Relaxed structures from a DFT study of an O dangling bond (backed by one Si) near the interface of SiO2 on Si(001)

They can include metastable forms and reference structures, such as a clean host or a free molecule. Learned potentials proposed many of the starting structures, and made any amorphous part.

A periodic cell (H5O86Si166, net moment 1 μB), relaxed in HSE06:
257
Lattice="12.1738 0 0 0 12.1738 0 -0.3008 0.1299 29.8115" pbc="T T T"
O 5.98 6.077 0.138
O 0.971 8.313 0.056
Si 9.381 11.249 0.136
O 3.849 1.387 0.237
Si 2.472 8.93 0.402
Si 2.299 0.926 0.549
O 10.441 10.095 0.512
Si 4.487 5.555 0.641
Si 5.336 1.935 0.671
Si 7.47 6.613 0.695
Si 11.735 7.667 0.673
Si 7.14 10.562 0.654
Si 11.925 3.911 0.76
Si 9.577 3.289 0.912
O 9.889 0.3 1.048
Si 2.352 10.977 1.686
Si 3.532 7.339 1.844
Si 6.139 0.09 1.927
Si 10.922 9.434 1.949
Si 1.139 2.434 1.964
Si 12.119 5.862 2.026
Si 7.217 8.587 1.956
Si 4.844 3.735 2.066
Si 8.428 4.966 2.061
Si 9.676 1.4 2.236
Si 4.198 11.566 3.145
Si 0.541 10.418 3.171
Si 2.944 3.143 3.318
Si 1.784 6.643 3.28
Si 5.336 8.012 3.255
Si 9.051 9.095 3.349
Si 7.817 0.695 3.447
Si 6.653 4.285 3.421
Si 10.258 5.557 3.41
Si 11.601 1.787 3.458
Si 3.563 1.222 4.564
Si 1.142 8.555 4.556
Si 4.766 9.813 4.636
Si 10.89 3.679 4.706
Si 2.384 4.915 4.734
Si 6.002 6.181 4.652
Si 8.452 10.967 4.68
Si -0.032 12.111 4.728
Si 7.213 2.485 4.801
Si 9.663 7.348 4.777
Si 1.794 0.614 6.018
Si 5.339 1.84 6.027
Si 11.535 7.979 6.026
Si 2.944 9.166 5.979
Si 6.603 10.376 6.018
Si 10.272 11.564 6.048
Si 9.074 3.079 6.084
Si 0.536 4.31 6.051
Si 4.216 5.533 6.05
Si 7.808 6.742 6.067
Si 9.677 1.235 7.398
Si 1.155 2.457 7.367
Si 4.785 3.679 7.389
Si 8.437 4.909 7.415
Si -0.062 6.142 7.391
Si 3.577 7.362 7.383
Si 7.209 8.568 7.413
Si 10.886 9.765 7.418
Si 2.367 10.973 7.385
Si 5.992 12.203 7.383
Si 7.825 0.652 8.73
Si 11.502 1.866 8.735
Si 2.965 3.082 8.742
Si 10.28 5.53 8.744
Si 1.762 6.734 8.747
Si 6.61 4.281 8.758
Si 5.394 7.95 8.773
Si 9.046 9.158 8.768
Si 0.532 10.407 8.754
Si 4.176 11.584 8.75
Si -0.074 0.066 10.109
Si 3.564 1.251 10.097
Si 7.237 2.47 10.113
Si 10.905 3.698 10.094
Si 2.375 4.904 10.106
Si 5.991 6.101 10.128
Si 9.64 7.316 10.12
Si 1.125 8.559 10.082
Si 4.791 9.78 10.119
Si 8.438 11.014 10.091
Si 5.394 1.86 11.443
Si 11.477 7.94 11.447
Si 2.941 9.155 11.435
Si 10.253 11.649 11.444
Si 1.737 0.673 11.478
Si 9.075 3.109 11.453
Si 0.571 4.281 11.463
Si 4.175 5.501 11.513
Si 7.824 6.69 11.497
Si 6.615 10.423 11.46
Si 10.831 9.789 12.742
Si 6.003 0.076 12.833
Si 9.676 1.309 12.822
Si 4.795 3.645 12.846
Si -0.035 6.111 12.784
Si 3.531 7.36 12.828
Si 7.202 8.569 12.763
Si 2.326 10.976 12.762
Si 1.176 2.489 12.89
Si 8.456 4.87 12.891
Si 5.379 8.009 14.13
Si 9 9.228 14.115
Si 0.482 10.34 14.088
Si 4.13 11.586 14.118
Si 7.83 0.775 14.178
Si 11.484 1.912 14.214
Si 6.598 4.225 14.245
Si 10.363 5.516 14.175
Si 1.732 6.704 14.23
Si 3.03 3.029 14.286
Si 5.984 6.17 15.4
Si 9.753 7.425 15.398
Si 8.361 11.081 15.444
Si -0.111 12.162 15.425
Si 1.042 8.548 15.525
Si 4.777 9.815 15.505
Si 3.576 1.121 15.628
Si 10.912 3.724 15.636
Si 2.488 4.915 15.59
Si 7.143 2.425 15.765
Si 7.936 6.65 16.587
Si 10.28 11.423 16.738
Si 1.767 0.104 16.819
Si 2.841 9.351 16.781
Si 6.411 10.976 16.779
Si 8.876 3.618 16.916
Si 0.662 4.335 16.936
Si 4.34 5.577 16.935
Si 11.27 8.438 16.936
Si 5.51 1.098 17.017
O 8.311 5.145 17.073
O 10.749 9.94 17.242
O 2.324 10.813 17.274
H 4.827 4.321 17.578
O 0.314 5.735 17.662
O 7.811 7.729 17.781
H 10.041 0.119 17.917
O 1.044 3.291 18.113
O 3.098 8.385 18.06
O 1.255 0.725 18.228
O 6.833 10.208 18.165
O 11.386 7.835 18.436
O 9.167 3.233 18.465
Si 4.165 7.255 18.591
Si 6.996 8.709 18.776
O 5.525 8.084 18.901
Si 11.734 6.343 18.966
Si 1.529 2.078 19.059
Si 4.565 1.376 19.246
O 10.355 5.543 19.189
O 3.135 2.183 19.282
Si 9.518 4.253 19.705
O 4.31 12.026 19.752
O 3.696 6.499 19.896
O 7.863 8.812 20.115
O 5.58 2.14 20.233
O 0.531 6.33 20.222
O 0.632 2.029 20.398
O 8.183 4.782 20.409
O 10.535 3.401 20.596
H 2.496 10.558 20.731
O 5.761 5.793 21.015
O 10.5 0.826 21.109
O 7.932 1.433 21.121
Si 3.714 11.283 21.091
Si 11.394 2.186 21.184
O 8.629 11.083 21.18
Si 4.15 6.45 21.504
Si 8.313 9.526 21.497
Si 6.515 2.069 21.562
Si 7.038 5.047 21.559
Si 9.034 0.384 21.665
Si 0.991 6.716 21.743
O 4.848 10.318 21.701
O 2.515 7.121 21.892
O 6.701 3.551 22.141
O 9.676 8.905 22.083
O 3.384 0.251 22.197
O -0.126 7.806 22.228
O 4.895 7.752 22.19
O 3.843 5.065 22.365
O 7.091 9.316 22.524
Si 5.473 9.157 22.633
O 5.833 1.117 22.692
O 11.675 2.566 22.729
O 0.693 5.397 22.664
O 7.747 5.887 22.777
Si 10.745 8.212 23.076
Si 4.306 1.067 23.245
O 9.901 4.497 23.174
O 9.005 0.45 23.281
O 3.759 2.569 23.288
Si 3.766 4.134 23.645
Si 8.997 5.696 23.768
O 9.953 7.001 23.826
Si 10.909 3.447 23.854
Si 0.999 5.156 24.222
O 11.285 9.214 24.237
O 5.145 9.405 24.218
O 11.282 0.232 24.498
O 2.385 4.388 24.456
Si 9.811 0.882 24.596
O 4.237 0.341 24.701
O 4.976 4.437 24.699
O 9.989 2.472 24.753
O -0.192 4.209 24.791
O 1.046 6.567 25.011
O 1.673 11.966 24.983
O 4.851 7.01 25.141
O 8.504 5.281 25.261
Si 5.481 8.456 25.479
Si 0.204 12.14 25.635
O 7.095 8.417 25.721
Si 4.959 5.566 25.846
Si 11.177 9.368 25.841
Si 3.07 12.212 25.772
O 9.048 0.37 25.901
O 9.594 9.39 26.145
O -0.263 10.741 26.34
Si 1.096 7.31 26.436
O 2.264 8.433 26.467
O 0.322 1.294 26.601
O 11.871 8.114 26.621
Si 7.815 5.093 26.698
O 6.309 5.658 26.718
Si 8.092 9.242 26.686
O 3.261 10.936 26.739
O 2.92 1.33 26.752
O 3.718 5.256 26.82
O 4.807 8.928 26.882
O 7.455 10.721 26.886
O 7.588 3.551 27.148
Si 3.302 9.404 27.23
Si 8.277 12.073 27.205
Si 1.58 1.9 27.462
O 1.793 3.516 27.639
O 1.376 6.16 27.569
O 7.295 1.045 27.764
Si 2.492 4.989 27.811
O 8.733 5.888 27.784
O 8.207 8.495 28.117
Si 7.332 2.538 28.373
O 9.325 11.737 28.393
Si 8.751 7.142 28.823
O 2.995 9.312 28.827
O 1.297 1.207 28.907
O 5.931 2.633 29.22
H -0.144 4.29 29.167
H 6.042 10.476 29.231
O 3.144 5.168 29.297
O 8.573 2.814 29.369
O 10.275 7.387 29.383

A periodic cell (H11O172Si332, charge -1), relaxed in HSE06:
515
Lattice="12.1738 12.1738 0 -12.1738 12.1738 0 -0.3008 0.1299 29.8115" pbc="T T T"
O 0.971 8.332 0.048
O 0.967 20.489 0.04
O 5.975 6.067 0.142
Si -2.795 11.257 0.14
Si 9.369 11.259 0.13
O 5.985 18.268 0.128
O 3.848 13.564 0.229
O -8.347 13.546 0.252
Si 2.473 8.95 0.4
Si 2.461 21.112 0.434
O -1.733 10.109 0.522
O -1.737 22.287 0.506
Si -9.901 13.092 0.56
Si 2.299 13.103 0.561
Si 4.497 17.74 0.646
Si 4.482 5.55 0.653
Si -4.701 6.63 0.696
Si -0.433 7.685 0.679
Si -5.037 10.571 0.658
Si 7.132 10.563 0.655
Si -6.871 14.092 0.721
Si 5.335 14.107 0.675
Si -4.711 18.781 0.701
Si -0.453 19.847 0.655
Si -0.253 3.917 0.767
Si -0.255 16.083 0.766
Si -2.599 3.299 0.913
Si -2.603 15.466 0.933
O -2.295 12.496 1.032
O 9.869 12.496 1.024
Si -9.844 10.978 1.702
Si 2.351 10.983 1.689
Si 3.528 7.346 1.833
Si 3.525 19.512 1.85
Si -6.048 12.253 1.949
Si 6.135 12.265 1.93
Si -1.26 21.609 1.94
Si 1.127 2.433 1.968
Si -0.058 5.873 2.02
Si -4.959 8.596 1.96
Si 7.214 8.586 1.954
Si -1.25 9.442 1.958
Si 1.138 14.609 1.968
Si -0.067 18.045 2.011
Si -3.747 4.977 2.056
Si -7.348 15.91 2.086
Si 4.845 15.913 2.061
Si -3.753 17.143 2.071
Si -2.501 13.573 2.246
Si 9.666 13.58 2.232
Si 0.542 10.423 3.18
Si -7.992 11.559 3.163
Si 4.196 11.568 3.152
Si 0.524 22.588 3.183
Si 2.927 3.142 3.332
Si 1.782 6.648 3.279
Si -6.841 8.013 3.259
Si 5.332 8.012 3.253
Si 9.047 9.096 3.348
Si 2.944 15.321 3.319
Si 1.772 18.814 3.281
Si -1.917 5.561 3.409
Si -3.123 9.098 3.356
Si 7.814 12.87 3.449
Si -5.529 16.457 3.431
Si 6.653 16.464 3.419
Si -1.918 17.732 3.412
Si -0.584 1.783 3.459
Si -4.36 12.864 3.457
Si -0.573 13.956 3.463
Si 1.14 8.555 4.558
Si -7.416 9.806 4.645
Si 4.764 9.811 4.636
Si -8.622 13.395 4.574
Si 3.56 13.4 4.566
Si 1.134 20.723 4.559
Si -1.289 3.68 4.703
Si 2.376 4.921 4.736
Si -6.174 6.181 4.653
Si 5.998 6.182 4.654
Si -3.725 10.964 4.689
Si 8.448 10.966 4.68
Si -0.033 12.111 4.736
Si -1.286 15.852 4.705
Si 2.379 17.089 4.733
Si -0.045 24.284 4.734
Si -2.513 7.348 4.78
Si -4.964 14.657 4.806
Si 7.211 14.663 4.798
Si -2.513 19.523 4.778
Si -0.64 7.978 6.03
Si 2.942 9.165 5.982
Si -5.575 10.37 6.024
Si 6.601 10.375 6.021
Si -10.389 12.784 6.026
Si 1.795 12.79 6.023
Si -6.839 14.009 6.031
Si 5.339 14.015 6.028
Si -0.643 20.149 6.032
Si 2.936 21.332 5.987
Si -3.102 3.078 6.085
Si 0.528 4.311 6.053
Si 4.21 5.533 6.051
Si -4.368 6.739 6.069
Si -1.903 11.56 6.055
Si 10.265 11.561 6.056
Si -3.1 15.249 6.087
Si 0.533 16.48 6.054
Si 4.21 17.707 6.051
Si -4.368 18.915 6.069
Si 1.147 2.458 7.37
Si -3.74 4.907 7.419
Si -0.068 6.14 7.395
Si 3.574 7.361 7.383
Si -4.967 8.561 7.417
Si 7.209 8.566 7.416
Si -1.29 9.761 7.425
Si -9.814 10.967 7.389
Si 2.366 10.974 7.385
Si -6.186 12.197 7.385
Si 5.99 12.203 7.385
Si -2.498 13.405 7.402
Si 9.671 13.409 7.402
Si 1.153 14.631 7.372
Si -7.392 15.852 7.388
Si 4.782 15.854 7.389
Si -3.738 17.081 7.417
Si -0.064 18.311 7.395
Si 3.572 19.529 7.389
Si -1.291 21.935 7.424
Si -0.677 1.863 8.742
Si 1.757 6.733 8.747
Si -4.348 12.814 8.732
Si 7.825 12.823 8.737
Si -0.672 14.035 8.742
Si -9.214 15.254 8.741
Si 2.962 15.257 8.745
Si -1.896 17.7 8.748
Si -1.899 5.527 8.75
Si -6.782 7.941 8.776
Si 5.392 7.947 8.772
Si -3.129 9.147 8.773
Si 0.535 10.404 8.757
Si -7.999 11.574 8.751
Si 4.176 11.583 8.753
Si -5.568 16.449 8.758
Si 6.605 16.452 8.762
Si 1.757 18.902 8.755
Si -3.128 21.327 8.775
Si 0.531 22.571 8.762
Si -1.277 3.696 10.104
Si 2.373 4.903 10.105
Si -2.535 7.308 10.134
Si 1.123 8.557 10.086
Si -7.385 9.769 10.12
Si 4.786 9.776 10.117
Si -3.739 10.999 10.096
Si 8.438 11.009 10.099
Si -12.25 12.233 10.113
Si -0.072 12.234 10.117
Si -8.612 13.42 10.09
Si 3.563 13.427 10.098
Si -4.937 14.634 10.108
Si 7.233 14.642 10.119
Si -1.268 15.869 10.099
Si 2.375 17.074 10.118
Si -6.186 18.271 10.127
Si 5.989 18.269 10.137
Si -2.534 19.484 10.129
Si 1.123 20.725 10.095
Si -0.695 7.934 11.45
Si 2.944 9.148 11.435
Si -1.917 11.629 11.446
Si -6.779 14.019 11.437
Si 2.948 21.317 11.44
Si -3.11 3.109 11.468
Si 0.568 4.279 11.462
Si 4.168 5.5 11.509
Si -4.354 6.679 11.509
Si -5.558 10.398 11.464
Si 6.612 10.415 11.456
Si 10.259 11.64 11.455
Si -10.432 12.836 11.474
Si 1.744 12.844 11.485
Si 5.39 14.033 11.452
Si -3.103 15.277 11.451
Si 0.567 16.451 11.474
Si 4.171 17.672 11.524
Si -4.356 18.858 11.496
Si -0.699 20.105 11.457
Si -0.033 6.107 12.792
Si 3.525 7.354 12.836
Si -4.975 8.549 12.788
Si 7.19 8.563 12.763
Si -1.343 9.775 12.757
Si -9.846 10.964 12.762
Si 2.33 10.97 12.764
Si -6.174 12.228 12.824
Si 5.999 12.241 12.829
Si -2.497 13.47 12.809
Si 9.678 13.481 12.828
Si -7.373 15.811 12.829
Si -0.04 18.277 12.804
Si 3.533 19.529 12.848
Si -1.343 21.952 12.76
Si 1.182 2.483 12.877
Si -3.726 4.868 12.921
Si 1.179 14.662 12.9
Si 4.799 15.819 12.863
Si -3.723 17.037 12.892
Si 5.371 8.001 14.126
Si -3.171 9.199 14.121
Si 8.984 9.217 14.101
Si 0.495 10.327 14.08
Si -8.037 11.561 14.117
Si 4.138 11.575 14.119
Si 0.497 22.501 14.087
Si -0.676 1.915 14.209
Si -1.81 5.519 14.177
Si 1.732 6.692 14.232
Si -6.795 7.982 14.156
Si -4.341 12.927 14.157
Si 7.827 12.938 14.174
Si -0.691 14.064 14.209
Si -5.59 16.398 14.237
Si -1.828 17.682 14.175
Si 1.731 18.884 14.235
Si -9.132 15.183 14.264
Si 3.035 15.205 14.304
Si 6.581 16.399 14.285
Si -2.426 7.405 15.437
Si -3.797 11.07 15.431
Si 8.361 11.074 15.439
Si -0.103 12.144 15.423
Si -6.196 18.343 15.412
Si -2.46 19.591 15.401
Si -0.102 24.333 15.407
Si -6.194 6.167 15.484
Si 1.053 8.546 15.534
Si -7.397 9.793 15.525
Si 4.775 9.802 15.516
Si -1.234 3.734 15.633
Si 2.503 4.884 15.574
Si -8.59 13.279 15.613
Si 3.582 13.285 15.629
Si -1.284 15.87 15.624
Si 2.476 17.098 15.609
Si 1.048 20.719 15.558
Si -5.039 14.578 15.727
Si 7.153 14.58 15.773
Si -4.219 6.609 16.63
Si -4.254 18.797 16.594
Si -1.885 11.406 16.731
Si 10.282 11.438 16.711
Si 2.84 9.35 16.778
Si -9.33 9.351 16.801
Si 6.425 10.937 16.775
Si -5.741 10.953 16.75
Si -10.399 12.271 16.795
Si 1.774 12.271 16.814
Si -3.262 3.587 16.893
Si 0.705 4.321 16.942
Si 4.329 5.562 16.927
Si -0.884 8.434 16.916
Si -3.326 15.752 16.89
Si 0.634 16.498 16.903
Si -0.938 20.627 16.874
Si -6.647 13.242 16.984
Si 5.519 13.235 17.013
Si 4.303 17.757 17.008
O -3.855 5.097 17.136
O -3.895 17.273 17.054
O -1.425 22.133 17.227
O -1.432 9.925 17.26
O -9.842 10.817 17.291
O 2.328 10.813 17.295
O 0.465 5.762 17.646
H -7.346 16.491 17.585
O 0.243 17.898 17.62
H 4.778 16.521 17.697
O -4.362 19.834 17.839
O -4.319 7.675 17.857
H -2.13 12.286 17.904
H 10.044 12.318 17.884
O 3.078 8.38 18.065
O -5.306 10.188 18.146
O 1.063 15.496 18.107
O 3.104 20.6 18.141
O 1.036 3.302 18.172
O 6.845 10.162 18.164
O -10.914 12.907 18.198
O 1.265 12.918 18.219
O -2.885 3.153 18.423
O -0.73 7.831 18.424
O -3.074 15.342 18.448
O -0.891 20.007 18.38
Si 4.135 7.239 18.582
Si 4.176 19.485 18.649
Si -5.128 8.712 18.784
Si 6.979 8.664 18.788
Si -0.338 6.348 18.924
O 5.5 8.06 18.905
Si -0.594 18.502 18.86
Si 1.574 2.059 19.049
O -6.604 8.08 18.953
Si 1.544 14.273 19.036
O -1.693 5.486 19.082
O -1.96 17.693 19.07
Si -7.568 13.521 19.207
Si 4.57 13.533 19.231
O -8.992 14.335 19.234
O 3.151 14.369 19.28
Si -2.449 4.17 19.619
Si -2.724 16.39 19.656
O -7.825 12.009 19.765
O 4.293 12.036 19.82
O 3.66 6.494 19.897
O -4.295 8.861 20.147
O 3.755 18.911 20.132
O 0.566 6.324 20.231
O 7.801 8.787 20.167
O -6.568 14.286 20.213
O 5.604 14.319 20.203
O 0.318 18.482 20.172
O 0.763 1.932 20.444
O -3.74 4.666 20.424
O 0.651 14.246 20.383
O -4.035 16.895 20.416
O -1.42 3.369 20.527
O -1.64 15.614 20.547
H 2.1 11.037 20.619
H -9.701 10.592 20.69
O 6.11 17.919 20.812
O -6.447 17.925 20.983
H 2.395 20.041 21.016
O 8.632 11.124 21.06
Si -8.466 11.27 21.075
Si 3.431 11.426 21.082
O 10.554 12.989 21.096
O -4.224 13.613 21.121
O 7.982 13.634 21.101
Si -0.66 2.13 21.187
O -1.637 13.06 21.155
Si -0.757 14.429 21.162
O -3.456 11.117 21.251
Si 4.736 18.537 21.393
Si -4.858 4.945 21.529
Si 4.144 6.428 21.492
Si -3.814 9.567 21.519
Si 8.061 9.67 21.495
Si 6.542 14.22 21.52
Si 9.076 12.56 21.618
Si -5.661 14.213 21.552
Si -5.185 17.176 21.55
Si 0.501 19.132 21.634
O 1.683 20.228 21.636
O -7.384 10.216 21.662
Si -3.1 12.615 21.705
Si 1.009 6.707 21.751
O 4.179 10.19 21.771
O 2.529 7.108 21.926
O -2.489 8.881 22.11
O 6.754 15.713 22.105
O -0.863 19.846 22.083
O -7.105 7.69 22.232
O 4.925 7.719 22.173
O -0.101 7.812 22.222
O -8.77 12.373 22.223
O 3.306 12.608 22.189
O -5.519 15.689 22.156
O 6.674 9.764 22.291
O 4.014 17.413 22.294
O 3.843 5.047 22.369
O -5.051 9.399 22.548
O -2.994 21.231 22.469
Si -6.65 9.184 22.647
Si 5.173 9.225 22.592
O 0.807 17.883 22.611
O -0.442 2.528 22.738
O 0.685 5.399 22.682
O -6.331 13.237 22.674
O 5.837 13.292 22.652
O -0.452 14.875 22.687
O -4.327 5.861 22.758
O -4.503 18.009 22.784
Si -1.388 8.213 23.085
O -2.226 4.469 23.178
O 9.032 12.579 23.237
Si 4.31 13.337 23.213
O 3.878 14.885 23.212
O -2.25 16.781 23.202
Si -1.84 20.419 23.218
O -3.158 12.749 23.318
Si -7.85 13.217 23.25
O -8.386 14.722 23.278
Si -8.399 16.287 23.645
Si 3.876 16.438 23.577
Si -3.095 5.679 23.795
O -2.155 6.988 23.849
Si -1.204 15.734 23.834
Si -3.307 17.832 23.835
Si -1.224 3.403 23.854
Si 1.076 17.517 24.148
O -2.526 19.227 24.071
Si 1.009 5.139 24.234
O -0.85 9.228 24.23
O -7.041 9.419 24.209
O 4.997 9.401 24.211
O -0.963 21.319 24.249
O 2.467 16.737 24.29
O 2.384 4.35 24.443
O -0.89 12.441 24.506
O 11.299 12.38 24.479
Si 9.82 13.013 24.566
Si -2.328 13.157 24.628
O 5.059 16.725 24.648
O -2.178 2.431 24.721
O -7.924 12.517 24.72
O 4.22 12.619 24.67
O -0.093 16.536 24.693
O -7.206 16.6 24.716
O -0.177 4.178 24.804
O -2.064 14.74 24.769
O 1.056 6.541 25.038
O -10.487 11.96 24.998
O 1.676 11.997 24.968
O 1.135 18.876 25.002
O 4.837 6.999 25.126
O 4.809 19.246 25.194
O -3.645 5.278 25.264
O -3.805 17.289 25.271
Si 5.433 8.462 25.449
Si -6.698 8.509 25.506
O 7.055 8.474 25.65
Si -11.964 12.131 25.633
Si 0.212 12.162 25.635
O -5.084 8.457 25.709
Si -0.978 9.382 25.834
Si -9.099 12.245 25.793
Si 3.076 12.244 25.752
Si 4.926 5.566 25.855
O 9.046 12.5 25.863
O -3.104 12.682 25.942
Si 4.979 17.79 25.86
Si -1.023 21.531 25.859
O -2.567 9.4 26.106
O -2.603 21.572 26.176
O -0.25 10.757 26.331
O -0.267 22.901 26.321
Si 1.096 7.313 26.451
O 2.254 8.447 26.462
Si 1.125 19.543 26.466
O 2.27 20.683 26.526
O 0.311 1.286 26.597
O -0.304 8.121 26.614
O 0.33 13.485 26.603
O -0.303 20.294 26.641
Si -4.341 5.12 26.709
O -5.837 5.723 26.708
Si 8.048 9.244 26.671
Si -4.064 9.273 26.667
O 3.288 10.946 26.683
O -9.268 13.557 26.735
Si -4.434 17.227 26.743
O 3.663 5.265 26.8
O -4.679 10.763 26.823
O -8.907 11.001 26.8
O 2.924 13.515 26.756
O 3.738 17.379 26.789
O -5.92 17.844 26.761
O 4.794 8.917 26.875
O -7.353 9.01 26.901
O 7.431 10.729 26.888
Si 3.297 9.422 27.218
Si -3.877 12.11 27.213
Si 8.274 12.073 27.189
O -4.68 15.7 27.203
O 7.568 15.761 27.154
Si -8.857 9.47 27.288
Si -10.615 14.087 27.468
Si 1.586 14.082 27.477
O 1.414 18.35 27.545
O 1.751 3.53 27.646
O 1.359 6.181 27.602
O 1.797 15.701 27.63
O 7.313 13.249 27.718
Si 2.467 4.996 27.828
O -3.421 5.923 27.777
O -4.894 13.197 27.819
Si 2.512 17.165 27.805
O -3.467 18.042 27.768
O -3.956 8.525 28.095
O -4.034 20.627 28.076
O -2.834 11.727 28.388
O 9.316 11.74 28.379
Si -4.878 14.689 28.434
Si 7.334 14.725 28.371
Si -3.416 7.177 28.826
O 2.98 9.358 28.811
Si -3.447 19.303 28.811
O -9.153 9.348 28.877
O -10.885 13.375 28.903
O 1.298 13.387 28.912
H -0.158 4.289 29.17
H -6.125 10.484 29.229
H 6.034 10.479 29.232
O 5.934 14.795 29.214
H -0.16 16.453 29.168
O 3.146 5.157 29.298
O -6.274 14.784 29.269
O 3.169 17.357 29.278
O -1.895 7.422 29.377
O -3.617 14.987 29.392
O 8.58 15.004 29.355
O -1.919 19.579 29.352
